Relaxed surfaces of SbCu3 (Pmmn)

Miller indices refer to the conventional cell with roughly a = 5.4 Å, b = 4.2 Å, c = 5.1 Å. A slab's termination, or an adsorbate's site, needn't be the most stable one. Unless it was free, the lattice is the bulk crystal's, which may come from another functional.

A (112) slab (36 Cu and 12 Sb atoms), relaxed in r2SCAN with the first 18 atoms held:
48
Lattice="6.9041 0 0 1.6895 8.3874 0 0 0 26.2328" pbc="T T F"
Cu 8.381 7.799 11.026
Cu 2.747 5.558 11.173
Sb 5.142 4.306 11.465
Cu 1.902 0.726 12.019
Cu 6.445 1.824 11.975
Cu 7.29 5.817 12.241
Cu 4.929 6.915 12.198
Sb 1.69 3.335 12.751
Cu 4.084 2.083 13.043
Cu 7.043 8.229 13.19
Sb 2.534 6.977 13.482
Cu 6.199 3.397 14.035
Cu 3.838 4.495 13.992
Cu 0.632 1.199 14.214
Cu 2.993 0.101 14.257
Sb 5.986 6.006 14.768
Cu 1.477 4.754 15.06
Cu 2.747 2.513 15.206
Sb 6.86 2.201 7.354
Sb 4.96 7.042 7.598
Cu 2.579 8.239 7.921
Cu 5.387 0.138 8.355
Cu 2.078 3.458 8.402
Cu 2.893 1.107 8.518
Cu 4.697 2.646 8.71
Sb 1.557 6.043 8.79
Cu 4.083 4.999 9.085
Cu 6.663 4.021 9.269
Cu 0.788 1.528 9.835
Cu 6.136 6.406 9.971
Cu 3.765 7.527 10.001
Cu 2.992 2.907 10.521
Sb 4.322 0.589 10.799
Sb 5.116 1.336 15.434
Cu 8.136 7.405 15.711
Cu 7.363 2.785 16.232
Cu 4.992 3.906 16.262
Cu 1.747 0.397 16.398
Cu 4.465 6.291 16.964
Cu 7.045 5.313 17.148
Sb 2.667 4.27 17.443
Cu 6.431 7.666 17.523
Cu 6.546 0.818 17.715
Cu 2.145 6.854 17.831
Cu 4.051 1.787 17.877
Cu 1.644 2.073 18.312
Sb 6.168 3.271 18.635
Sb 4.268 8.112 18.879

A (100) slab (18 Cu and 6 Sb atoms), relaxed in r2SCAN with the first 8 atoms held:
24
Lattice="4.2427 0 0 0 5.0534 0 0 0 29.2799" pbc="T T F"
Cu 0 0.734 12.63
Cu 2.121 4.32 12.587
Cu 2.121 1.43 13.97
Sb 0 3.332 13.97
Cu 0 0.734 15.31
Cu 2.121 4.32 15.353
Sb 2.121 1.721 16.693
Cu 0 3.624 16.693
Sb 0 1.3 7.232
Cu 2.121 4.901 7.815
Cu 2.121 2.34 8.472
Cu 0 3.683 8.579
Cu 0 0.795 9.879
Cu 2.121 4.295 10.08
Sb 2.121 1.766 11.226
Cu 0 3.602 11.192
Cu 2.121 4.411 18.047
Cu 0 0.765 18.181
Sb 0 3.239 19.296
Cu 2.121 1.23 19.791
Cu 2.121 3.809 20.934
Cu 0 0.165 21.054
Cu 0 2.58 21.774
Sb 2.121 1.151 22.44

A (021) slab (36 Cu and 12 Sb atoms), relaxed in r2SCAN with the first 20 atoms held:
48
Lattice="5.4466 0 0 0 10.9613 0 0 0 25.4481" pbc="T T F"
Cu 1.383 7.799 10.484
Cu 4.063 7.799 10.484
Cu 1.34 0.966 11.052
Cu 4.107 0.966 11.052
Cu 0 5.805 11.321
Sb 2.723 5.536 11.434
Sb 0 9.531 12.058
Cu 2.723 9.262 12.171
Cu 1.383 3.14 12.44
Cu 4.063 3.14 12.44
Cu 1.34 7.267 13.008
Cu 4.107 7.267 13.008
Cu 0 1.145 13.277
Sb 2.723 0.876 13.39
Sb 0 4.872 14.014
Cu 2.723 4.603 14.127
Cu 1.383 9.442 14.396
Cu 4.063 9.442 14.396
Cu 1.34 2.608 14.964
Cu 4.107 2.608 14.964
Sb 2.723 5.283 6.803
Cu 0 5.087 7.152
Cu 1.435 3.258 7.981
Cu 4.012 3.258 7.981
Sb 0 7.949 8.075
Sb 2.723 0.944 8.33
Cu 2.723 7.756 8.429
Cu 0 1.036 8.797
Cu 1.366 5.676 9.121
Cu 4.081 5.676 9.121
Cu 1.388 9.932 9.35
Cu 4.058 9.932 9.35
Cu 2.723 2.958 10.245
Sb 0 3.324 10.176
Cu 0 7.449 15.203
Sb 2.723 7.083 15.272
Cu 1.335 0.476 16.098
Cu 4.112 0.476 16.098
Cu 1.358 4.731 16.327
Cu 4.089 4.731 16.327
Cu 2.723 9.371 16.651
Cu 0 2.651 17.019
Sb 0 9.463 17.118
Sb 2.723 2.458 17.373
Cu 1.289 7.149 17.467
Cu 4.158 7.149 17.467
Cu 2.723 5.32 18.296
Sb 0 5.125 18.645

A (001) slab (18 Cu and 6 Sb atoms), relaxed in r2SCAN:
24
Lattice="4.2427 0 0 0 5.4466 0 0 0 27.8294" pbc="T T F"
Sb 0 0 7.124
Cu 0 2.723 7.612
Cu 2.121 1.364 8.131
Cu 2.121 4.083 8.131
Cu 0 1.27 9.618
Cu 0 4.177 9.618
Cu 2.121 0 10.313
Sb 2.121 2.723 10.551
Sb 0 0 12.214
Cu 0 2.723 12.476
Cu 2.121 1.39 13.173
Cu 2.121 4.056 13.173
Cu 0 1.333 14.656
Cu 0 4.114 14.656
Cu 2.121 0 15.353
Sb 2.121 2.723 15.615
Sb 0 0 17.279
Cu 0 2.723 17.517
Cu 2.121 1.453 18.211
Cu 2.121 3.993 18.211
Cu 0 1.36 19.699
Cu 0 4.087 19.699
Cu 2.121 0 20.217
Sb 2.121 2.723 20.706
